Relaxed structures: Fm-3m MgO(100) on R-3m CuCrO2(1-102)

2 cells of MgO(100) on 1 of CuCrO2(1-102), with [011] along [11-20]; the film is strained by +0.7% and +0.3% in the plane and −0.1% along its normal. The learned potential PET-MAD placed the film on the substrate, for up to three pairs of terminations. DFT then relaxed up to 6 Å on each side of the interface, with the rest of the substrate held and the rest of the film rigid, and the same atoms of each slab alone.

The strained slab of Fm-3m MgO(100) alone (18 Mg and 18 O atoms), relaxed in r2SCAN+rVV10:
36
Lattice="2.9692 0 0 0 5.962 0 0 0 30.24" pbc="T T F"
O 0.001 0.678 6.723
O 0.001 3.659 6.723
Mg 1.485 2.168 6.765
Mg 1.485 5.149 6.765
Mg 0.001 0.678 8.838
O 1.485 2.168 8.844
Mg 0.001 3.659 8.838
O 1.485 5.149 8.844
O 0.001 0.678 10.935
Mg 1.485 2.168 10.936
O 0.001 3.659 10.935
Mg 1.485 5.149 10.936
Mg 0.001 0.678 13.029
O 1.486 2.168 13.029
Mg 0.001 3.659 13.029
O 1.486 5.149 13.029
O 0.001 0.678 15.12
Mg 1.486 2.168 15.12
O 0.001 3.659 15.12
Mg 1.486 5.149 15.12
Mg 0.001 0.678 17.211
O 1.486 2.168 17.211
Mg 0.001 3.659 17.211
O 1.486 5.149 17.211
O 2.968 0.677 19.288
Mg 1.483 2.168 19.305
O 2.968 3.658 19.288
Mg 1.483 5.149 19.305
Mg 2.968 0.677 21.394
O 1.483 2.167 21.375
Mg 2.968 3.659 21.394
O 1.483 5.149 21.375
O 2.968 0.677 23.494
Mg 1.483 2.168 23.476
O 2.968 3.658 23.494
Mg 1.483 5.149 23.476
